Relaxed surfaces of La4Sc4PClS10 (P1)

Miller indices refer to the conventional cell with roughly a = 9.8 Å, b = 9.6 Å, c = 9.8 Å, alpha = 90.0°, beta = 94.6°, gamma = 90.0°. A slab's termination, or an adsorbate's site, needn't be the most stable one. Unless it was free, the lattice is the bulk crystal's, which may come from another functional.

A (10-1) slab (4 Cl, 16 La, 4 P, 40 S and 16 Sc atoms), relaxed in r2SCAN with the first 32 atoms held:
80
Lattice="9.6322 0 0 0.0086 13.215 0 0 0 29.3348" pbc="T T F"
La 7.195 9.696 12.071
La 7.305 3.171 12.176
S 2.423 0.698 12.675
Sc 9.584 6.556 12.697
S 2.374 7.435 12.663
Sc 4.776 6.662 12.844
Sc 4.862 0.013 12.897
Sc 9.624 13.181 12.852
S 7.241 12.4 13.098
S 7.199 5.868 13.191
La 2.481 3.437 13.466
La 2.516 10.202 13.508
S 5.414 2.123 14.217
S 9.106 2.087 14.219
S 5.36 8.763 14.205
Cl 9.021 8.668 14.254
Cl 0.591 5.462 15.122
S 4.251 5.451 15.117
S 0.564 11.933 15.081
S 4.264 12.05 15.141
La 7.242 0.143 15.83
La 7.034 6.886 15.88
S 2.432 2.621 16.227
S 2.416 9.052 16.158
Sc 4.854 3.325 16.437
Sc 9.627 3.195 16.512
Sc 4.783 9.962 16.504
Sc 0.084 9.929 16.625
S 7.252 4.159 16.681
S 7.231 10.569 16.658
La 2.475 6.397 17.246
La 2.32 13.09 17.18
S 0.217 5.467 8.043
Cl 0.286 12.205 8.027
S 4.576 5.567 8.149
S 4.561 12.225 8.099
S 2.436 2.447 8.645
S 2.422 9.23 8.687
La 7.066 0.011 8.99
La 7.281 6.205 9.034
S 7.189 3.347 9.062
S 7.251 10.434 9.218
Sc 0.194 3.356 9.292
Sc 4.608 3.46 9.308
Sc 4.687 10.065 9.303
Sc 0.166 9.954 9.393
La 2.275 6.565 9.801
La 2.511 13.147 9.885
S 5.354 7.892 10.635
P 9.099 7.879 10.604
S 9.137 1.161 10.657
S 5.253 1.27 10.734
P 0.496 4.459 11.501
S 4.345 4.537 11.529
S 0.621 11.121 11.505
S 4.347 11.142 11.502
S 5.347 1.231 17.795
S 9.094 7.74 17.774
P 9.086 1.215 17.866
S 5.233 7.841 17.862
S 4.387 4.567 18.641
S 0.553 4.557 18.654
P 0.516 11.134 18.75
S 4.284 11.196 18.676
La 7.183 3.21 19.424
La 7.307 9.926 19.545
Sc 9.467 0.024 19.993
Sc 4.969 0.146 19.989
Sc 9.458 6.715 19.996
Sc 5.028 6.773 20.083
S 2.412 0.354 20.195
La 2.524 3.123 20.242
S 2.443 6.829 20.204
La 2.412 9.665 20.418
S 7.248 5.785 20.64
S 7.2 12.51 20.713
S 5.068 2.305 21.191
S 9.411 8.8 21.238
S 5.103 8.884 21.244
Cl 9.407 2.303 21.347

A (001) slab (4 Cl, 16 La, 4 P, 40 S and 16 Sc atoms), relaxed in r2SCAN with the first 48 atoms held:
80
Lattice="9.6322 0 0 -0.0039 9.8148 0 0 0 35.2972" pbc="T T F"
La 2.476 2.588 12.257
La 2.307 7.733 12.394
S 5.41 4.028 12.724
S 9.102 4.054 12.75
S 4.259 0.342 12.77
P 0.554 0.473 12.813
La 7.237 6.554 13.104
La 7.3 1.813 13.322
S 4.251 6.923 14.535
S 7.218 9.043 14.61
S 0.551 6.958 14.662
S 2.419 3.847 14.816
Sc 0.071 9.449 15.105
Sc 4.858 4.471 15.173
Sc 9.611 4.47 15.239
Sc 4.77 9.337 15.163
S 7.228 5.177 15.65
S 5.283 1.977 15.769
S 9.061 1.994 15.919
S 2.403 9.693 16.068
La 2.502 6.96 17.001
La 2.466 2.47 17.3
S 5.347 8.443 17.596
Cl 9.007 8.543 17.634
S 0.594 4.839 17.701
S 4.329 4.816 17.683
La 7.024 1.131 17.858
La 7.182 6.237 18.342
S 7.243 3.558 19.337
Cl 0.582 1.528 19.422
S 4.241 1.531 19.433
S 2.361 8.196 19.616
Sc 4.845 3.938 20.117
Sc 4.763 8.85 20.067
Sc 9.618 4.081 20.163
Sc 9.571 8.812 20.244
S 7.185 9.641 20.421
S 5.358 6.382 20.715
P 9.05 6.409 20.742
S 2.423 4.257 20.78
La 2.472 1.665 22.034
La 2.302 6.809 22.17
S 5.405 3.105 22.501
S 9.097 3.131 22.526
S 4.251 9.233 22.547
P 0.545 9.364 22.59
La 7.233 5.63 22.881
La 7.295 0.889 23.098
S 5.426 9.501 7.835
Cl 8.975 9.617 7.774
La 6.958 1.91 8.457
La 7.18 7.624 8.915
S 7.168 4.743 9.112
Cl 0.297 2.513 9.482
S 4.389 2.471 9.672
S 2.336 9.129 9.843
Sc 4.606 9.793 10.247
Sc 0.069 9.785 10.415
Sc 4.872 4.768 10.454
Sc 9.533 4.876 10.487
S 7.192 0.461 10.745
S 2.39 5.148 10.801
S 5.243 7.245 10.917
P 9.167 7.278 10.9
S 4.322 6.085 24.288
S 2.408 3.143 24.445
S 0.455 6.094 24.354
S 7.205 8.122 24.465
Sc 4.742 8.535 24.874
Sc 0.082 8.567 24.912
Sc 4.959 3.503 25.058
Sc 9.486 3.503 25.091
S 7.22 4.309 25.375
S 5.198 1.032 25.512
S 9.22 1.049 25.614
S 2.434 8.571 26.195
La 2.417 5.656 26.428
La 2.414 1.648 26.79
S 0.651 3.796 27.423
S 4.198 3.784 27.398

A (01-1) slab (4 Cl, 16 La, 4 P, 40 S and 16 Sc atoms), relaxed in r2SCAN with the first 32 atoms held:
80
Lattice="9.8148 0 0 -0.9273 13.7209 0 0 0 28.7527" pbc="T T F"
P 7.333 0.056 11.796
La 6.234 10.756 12.149
La 1.128 10.299 12.374
Sc 9.736 0.067 12.517
Sc 5.005 0.042 12.606
S 1.975 7.589 12.6
S 6.922 5.988 12.732
Sc 9.336 6.799 12.662
Sc 4.469 6.867 12.716
La 7.732 3.098 12.849
La 2.587 3.118 13.064
Cl 1.524 13.652 13.55
S 5.179 2.191 13.91
Cl 8.539 11.533 13.947
S 0.34 4.734 13.974
S 5.174 8.87 14.07
S 9.119 1.32 14.683
S 4.026 5.509 14.827
S 9.04 8.123 14.793
S 4.835 12.435 14.768
S 1.991 10.347 15.186
La 1.81 7.261 15.754
La 6.551 7.063 15.863
S 7.304 4.205 16.047
S 2.453 2.507 16.15
Sc -0.043 3.326 16.079
Sc 4.86 3.418 16.1
Sc 4.466 10.249 16.056
Sc -0.369 10.22 16.217
La 2.465 13.462 16.381
La 6.955 13.276 16.619
S 6.954 10.24 16.869
S 8.217 8.222 7.836
S 9.184 1.157 7.984
S 4.648 5.818 8.103
S 3.354 12.761 8.067
S 2.109 3.388 8.377
La 6.707 0.357 9.068
La 1.946 0.543 9.096
Sc 8.781 10.004 9.231
Sc 9.536 3.293 9.259
Sc 4.406 3.715 9.318
S 1.588 9.549 9.343
Sc 3.839 10.707 9.281
S 6.371 11.186 9.26
La 6.943 6.622 9.634
La 2.4 6.792 9.572
S 6.965 3.436 9.729
S -0.151 5.657 10.362
S 4.789 8.354 10.613
S 4.145 1.486 10.676
S -0.242 12.195 10.682
S 3.749 4.945 11.321
P 0.455 2.177 11.38
S 8.444 8.902 11.427
S 3.537 11.534 11.587
S -0.107 12.511 17.165
S 5.748 1.379 17.427
S 4.024 8.148 17.418
S 0.81 5.244 17.503
P 0.309 8.76 18.144
S 3.898 11.743 18.133
S 9.435 1.903 18.275
S 4.495 4.651 18.425
La 2.136 3.209 19.047
La 7.196 3.674 19.06
P 7.294 6.762 19.082
Sc -0.009 6.596 19.333
S 2.859 0.535 19.506
Sc 4.842 7.029 19.474
S 6.913 12.778 19.548
Sc -0.404 13.26 19.485
Sc 5.489 0.248 19.603
La 7.565 9.853 19.608
La 2.434 9.893 19.664
Cl 2.305 6.95 20.548
Cl -0.066 4.415 20.748
S 5.014 9.125 20.747
S 0.094 11.216 20.745
S 5.992 2.104 20.945

A (011) slab (4 Cl, 16 La, 4 P, 40 S and 16 Sc atoms), relaxed in r2SCAN with the first 31 atoms held:
80
Lattice="9.8148 0 0 -0.9196 13.7279 0 0 0 28.8879" pbc="T T F"
La 7.736 6.617 12.429
La 2.591 6.402 12.452
Sc -0.04 3.391 12.706
Sc -0.362 10.117 12.741
La 2.055 0.232 12.763
Sc 4.864 3.371 12.798
S 6.962 9.465 12.771
Sc 4.474 10.278 12.768
S 1.998 11.149 12.853
La 7.161 0.465 13.216
S 7.307 3.435 13.583
S 4.483 1.131 13.958
Cl 8.547 12.406 14.02
S 0.344 5.516 14.082
S 3.85 8.264 14.208
S 0.75 1.942 14.68
S 4.03 4.675 14.87
S 4.843 11.599 14.934
S -0.119 9.165 15.078
S 6.926 6.777 15.317
La 6.963 9.761 15.802
La 2.473 10.001 15.985
Sc 9.339 6.859 16.128
Cl 1.531 12.834 16.133
Sc 5.005 0.052 16.229
P 7.333 0.862 16.232
Sc 4.473 6.806 16.196
Sc 9.736 0.141 16.254
La 6.555 3.662 16.439
La 1.814 3.774 16.635
S 1.979 6.933 16.917
S 0.763 8.825 7.884
S 5.334 4.291 8.09
S 0.613 2.303 8.173
S 4.306 11.255 8.287
S 7.667 0.186 8.42
La 7.712 3.003 9.116
Sc 0.186 0.149 9.32
La 3.137 2.907 9.252
Cl 2.421 5.827 9.33
Sc -0.025 7.11 9.308
Sc 5.041 6.455 9.363
P 7.266 7.407 9.366
Sc 4.535 13.341 9.461
La 6.57 10.16 9.731
La 1.9 10.397 9.733
S 1.906 13.71 9.8
S -0.757 11.561 10.509
S 9.234 4.802 10.71
S 4.083 8.707 10.737
S 5.628 1.916 10.77
S 9.34 1.241 11.457
P 0.452 8.148 11.529
S 5.34 12.192 11.451
S 5.205 5.513 11.617
S 2.443 3.273 11.97
S 9.005 4.773 17.438
S 4.023 2.045 17.487
S 8.116 11.764 17.457
S 4.862 8.926 17.558
P 0.386 1.512 18.329
S 5.069 5.401 18.26
S 8.618 8.245 18.285
S 4.247 12.454 18.491
S 1.607 10.243 19.056
La 7.73 0.009 19.213
Sc 8.826 10.578 19.444
La 1.592 13.523 19.368
Sc 9.363 3.584 19.529
S 1.991 4.392 19.641
La 1.382 7.197 19.613
Sc 4.156 10.152 19.607
S 6.989 2.795 19.652
Sc 4.378 3.158 19.654
La 6.367 7.372 19.795
S 6.524 10.15 20.465
S -0.754 12.611 20.732
S 3.768 8.011 20.846
Cl 8.789 5.88 20.95
S 3.818 1.398 21.105
